Relaxed structures: P42/mnm MgF2(100) on Pnma GaO2H(100)

1 cell of MgF2(100) on 1 of GaO2H(100), with [001] along [010]; the film is strained by −1.9% and −2.3% in the plane and +2.5% along its normal. The learned potential PET-MAD placed the film on the substrate, for up to three pairs of terminations. DFT then relaxed up to 6 Å on each side of the interface, with the rest of the substrate held and the rest of the film rigid, and the same atoms of each slab alone.

The interface (16 F, 8 Ga, 8 H, 8 Mg and 16 O atoms), relaxed in r2SCAN+rVV10:
56
Lattice="2.968 0 0 0 4.4792 0 0 0 51.2" pbc="T T F"
O 0.743 0.598 6.653
H 0.743 1.562 6.821
Ga 2.225 4.251 7.647
O 0.741 3.043 8.027
O 2.224 0.855 9.203
Ga 0.74 1.997 9.647
H 2.225 4.064 10.179
O 2.227 3.116 10.505
O 0.742 1.352 11.608
H 0.742 0.406 11.955
Ga 2.226 2.479 12.457
O 0.742 3.614 12.949
O 2.226 1.375 14.052
Ga 0.742 0.24 14.543
H 2.226 2.646 15.046
O 2.226 3.592 15.393
O 0.742 0.887 16.489
H 0.742 1.833 16.836
Ga 2.226 4.239 17.339
O 0.742 3.105 17.83
O 2.226 0.865 18.933
Ga 0.742 2 19.424
H 2.226 4.073 19.927
O 2.226 3.127 20.274
O 0.742 1.361 21.366
H 0.742 0.417 21.695
Ga 2.226 2.482 22.228
O 0.742 3.607 22.71
O 2.226 1.383 23.804
Ga 0.742 0.254 24.26
H 2.226 2.77 24.963
O 2.226 3.722 25.214
F 0.742 1.138 26.192
Mg 2.226 0.142 27.061
F 0.742 3.64 27.902
F 2.226 1.408 28.563
Mg 0.742 2.376 29.417
F 2.226 3.335 30.292
F 0.742 1.093 30.91
Mg 2.226 0.142 31.787
F 0.742 3.686 32.673
F 2.225 1.447 33.251
Mg 0.741 2.382 34.137
F 2.226 3.317 35.025
F 0.742 1.077 35.599
Mg 2.226 0.142 36.488
F 0.742 3.686 37.374
F 2.225 1.447 37.952
Mg 0.741 2.382 38.838
F 2.225 3.334 39.712
F 0.741 1.1 40.336
Mg 2.226 0.138 41.202
F 0.741 3.632 42.051
F 2.226 1.337 42.764
Mg 0.741 2.429 43.581
F 2.225 3.079 44.556

The strained slab of P42/mnm MgF2(100) alone (16 F and 8 Mg atoms), relaxed in r2SCAN+rVV10:
24
Lattice="2.968 0 0 0 4.4792 0 0 0 32" pbc="T T F"
F 0.743 0.86 6.774
Mg 2.227 0.195 7.729
F 0.743 3.582 8.546
F 2.227 1.394 9.262
Mg 0.743 2.381 10.102
F 2.227 3.343 10.973
F 0.742 1.101 11.6
Mg 2.226 0.148 12.475
F 0.742 3.691 13.36
F 2.226 1.452 13.938
Mg 0.742 2.387 14.824
F 2.226 3.322 15.712
F 0.742 1.082 16.287
Mg 2.226 0.148 17.176
F 0.742 3.691 18.061
F 2.226 1.452 18.639
Mg 0.742 2.387 19.525
F 2.226 3.339 20.4
F 0.742 1.105 21.024
Mg 2.226 0.143 21.889
F 0.742 3.637 22.738
F 2.226 1.343 23.451
Mg 0.742 2.434 24.268
F 2.226 3.085 25.243
